Relaxed surfaces of TaFeSi2 (Immm)

Miller indices refer to the conventional cell with roughly a = 5.1 Å, b = 7.6 Å, c = 16.4 Å. A slab's termination, or an adsorbate's site, needn't be the most stable one. Unless it was free, the lattice is the bulk crystal's, which may come from another functional.

A (110) slab (18 Fe, 36 Si and 18 Ta atoms, net moment 1.5 μB), relaxed in r2SCAN with the first 35 atoms held:
72
Lattice="9.0564 0 0 -4.5282 8.1899 0 0 0 26.8082" pbc="T T F"
Si 1.376 3.329 6.158
Fe -0.9 3.999 6.173
Fe 3.628 4.191 6.173
Si 5.904 4.861 6.158
Si 6.802 2.152 6.795
Si 2.274 6.038 6.795
Si 0.773 0 6.996
Si 5.162 0 7.121
Fe 7.46 0 7.28
Ta 2.873 1.534 7.341
Ta -1.655 6.656 7.341
Ta -0.003 2.294 8.226
Ta 4.525 5.896 8.226
Si 4.576 3.292 8.256
Fe -2.234 4.066 8.276
Fe 2.294 4.124 8.276
Si 0.048 4.898 8.256
Fe 1.563 0 9.328
Si 3.906 0 9.283
Si 8.345 0 9.37
Ta 6.16 1.54 9.383
Ta 1.632 6.65 9.383
Si 2.167 2.235 9.74
Si -2.361 5.955 9.74
Si -1.398 3.49 10.384
Fe 0.866 4.095 10.384
Fe 5.394 4.095 10.384
Si 3.13 4.7 10.384
Si 4.093 2.235 11.028
Si -0.435 5.955 11.028
Fe 4.69 0 11.426
Si 6.986 0 11.39
Ta 0.094 1.534 11.381
Ta 4.622 6.655 11.381
Si 2.404 0 11.47
Ta 6.266 2.324 12.488
Si 1.724 3.289 12.492
Fe -0.543 4.118 12.496
Fe 3.985 4.072 12.496
Si 6.252 4.901 12.492
Ta 1.738 5.866 12.488
Si 1.068 0 13.466
Si 5.554 0 13.543
Fe 7.865 0 13.495
Ta 3.374 1.552 13.589
Ta -1.154 6.638 13.589
Si -0.596 2.245 13.922
Si 3.932 5.945 13.922
Si 4.874 3.518 14.614
Fe -1.915 4.064 14.644
Fe 2.613 4.126 14.644
Si 0.346 4.672 14.614
Si 1.347 2.284 15.2
Si -3.182 5.906 15.2
Ta 6.395 1.562 15.509
Ta 1.867 6.628 15.509
Fe 1.955 0 15.611
Si 4.258 0 15.579
Si 8.595 0 15.613
Ta 3.547 2.263 16.651
Ta -0.981 5.927 16.651
Fe 1.16 4.041 16.923
Fe 5.688 4.149 16.923
Si -1.163 3.346 16.963
Si 3.365 4.844 16.963
Ta 0.64 1.431 17.484
Ta 5.168 6.759 17.484
Fe 5.111 0 17.672
Si 7.389 0 17.785
Si 2.775 0 17.963
Si 5.927 2.117 18.112
Si 1.399 6.073 18.112

A (110) slab (18 Fe, 36 Si and 18 Ta atoms, net moment 0.3 μB), relaxed in r2SCAN with the first 37 atoms held:
72
Lattice="9.0564 0 0 -4.5282 8.1899 0 0 0 26.8082" pbc="T T F"
Si 5.912 2.122 6.208
Si 1.384 6.068 6.208
Si 2.755 0 6.355
Si 7.373 0 6.523
Fe 5.09 0 6.637
Ta 0.624 1.439 6.837
Ta 5.152 6.751 6.837
Si -1.167 3.35 7.405
Fe 1.155 4.049 7.424
Fe 5.683 4.141 7.424
Si 3.361 4.84 7.405
Ta 3.532 2.262 7.677
Ta -0.997 5.928 7.677
Fe 1.94 0 8.697
Si 4.24 0 8.73
Si 8.581 0 8.688
Ta 6.377 1.564 8.801
Ta 1.849 6.626 8.801
Si 1.329 2.281 9.132
Si -3.199 5.909 9.132
Si 4.862 3.49 9.74
Fe -1.931 4.095 9.74
Fe 2.598 4.095 9.74
Si 0.334 4.7 9.74
Si -0.63 2.235 10.384
Si 3.899 5.955 10.384
Si 5.534 0 10.747
Ta 3.369 1.534 10.738
Ta -1.159 6.655 10.738
Si 1.059 0 10.826
Fe 7.83 0 10.783
Ta 6.26 2.317 11.832
Si 1.732 3.283 11.832
Fe -0.532 4.095 11.832
Fe 3.996 4.095 11.832
Si 6.26 4.907 11.832
Ta 1.732 5.873 11.832
Si 2.398 0 12.851
Fe 4.675 0 12.87
Si 6.974 0 12.921
Ta 0.092 1.542 12.939
Ta 4.621 6.648 12.939
Si 4.091 2.239 13.289
Si -0.438 5.951 13.289
Si -1.398 3.494 13.935
Fe 0.852 4.101 13.95
Fe 5.38 4.089 13.95
Si 3.13 4.696 13.935
Si 2.132 2.268 14.522
Si -2.396 5.922 14.522
Si 8.316 0 14.946
Ta 6.15 1.544 14.929
Ta 1.622 6.646 14.929
Fe 1.553 0 15.022
Si 3.917 0 15.013
Fe -2.24 4.068 16.041
Fe 2.288 4.122 16.041
Ta -0.018 2.293 16.087
Si 4.571 3.292 16.074
Si 0.043 4.898 16.074
Ta 4.51 5.897 16.087
Ta 2.832 1.532 16.934
Ta -1.696 6.658 16.934
Fe 7.442 0 17.04
Si 5.141 0 17.183
Si 0.737 0 17.364
Si 6.794 2.148 17.523
Si 2.266 6.042 17.523
Fe -0.916 4 18.147
Fe 3.612 4.19 18.147
Si 1.361 3.328 18.154
Si 5.889 4.862 18.154

A (110) slab with CO added as an adsorbate (1 C, 18 Fe, 1 O, 36 Si and 18 Ta atoms, net moment 0.3 μB), relaxed in r2SCAN with the first 35 atoms held:
74
Lattice="9.0564 0 0 -4.5282 8.1899 0 0 0 26.8082" pbc="T T F"
Si 1.376 3.329 6.158
Fe -0.9 3.999 6.173
Fe 3.628 4.191 6.173
Si 5.904 4.861 6.158
Si 6.802 2.152 6.795
Si 2.274 6.038 6.795
Si 0.773 0 6.996
Si 5.162 0 7.121
Fe 7.46 0 7.28
Ta 2.873 1.534 7.341
Ta -1.655 6.656 7.341
Ta -0.003 2.294 8.226
Ta 4.525 5.896 8.226
Si 4.576 3.292 8.256
Fe -2.234 4.066 8.276
Fe 2.294 4.124 8.276
Si 0.048 4.898 8.256
Fe 1.563 0 9.328
Si 3.906 0 9.283
Si 8.345 0 9.37
Ta 6.16 1.54 9.383
Ta 1.632 6.65 9.383
Si 2.167 2.235 9.74
Si -2.361 5.955 9.74
Si -1.398 3.49 10.384
Fe 0.866 4.095 10.384
Fe 5.394 4.095 10.384
Si 3.13 4.7 10.384
Si 4.093 2.235 11.028
Si -0.435 5.955 11.028
Fe 4.69 0 11.426
Si 6.986 0 11.39
Ta 0.094 1.534 11.381
Ta 4.622 6.655 11.381
Si 2.404 0 11.47
Ta 6.26 2.325 12.485
Si 1.724 3.29 12.496
Fe -0.551 4.121 12.498
Fe 3.988 4.068 12.489
Si 6.242 4.901 12.505
Ta 1.738 5.866 12.485
Si 5.552 0 13.538
Si -3.465 8.18 13.463
Fe 3.333 8.185 13.495
Ta 3.369 1.544 13.575
Ta -1.156 6.63 13.598
Si -0.602 2.252 13.917
Si 3.942 5.937 13.924
Si 4.865 3.52 14.632
Fe -1.941 4.073 14.649
Fe 2.615 4.125 14.62
Si 0.349 4.674 14.616
Si 1.356 2.284 15.171
Si -3.192 5.893 15.255
Ta 6.387 1.566 15.505
Ta 1.868 6.646 15.509
Si 4.248 0.001 15.562
Si 8.598 0.035 15.606
Fe -2.584 8.178 15.598
Ta -0.928 5.943 16.648
Ta 3.531 2.227 16.65
Si -1.093 3.33 16.801
Si 3.422 4.81 16.789
Fe 1.189 4.05 16.892
Fe 5.814 4.143 17.095
Ta 0.668 1.47 17.479
Ta 5.085 6.808 17.538
Fe 0.554 8.143 17.669
Si 7.376 0.053 17.769
Si -1.777 8.185 17.943
Si 5.889 2.049 18.09
Si 1.489 6.051 18.101
C 5.725 4.865 18.641
O 5.489 5.493 19.622
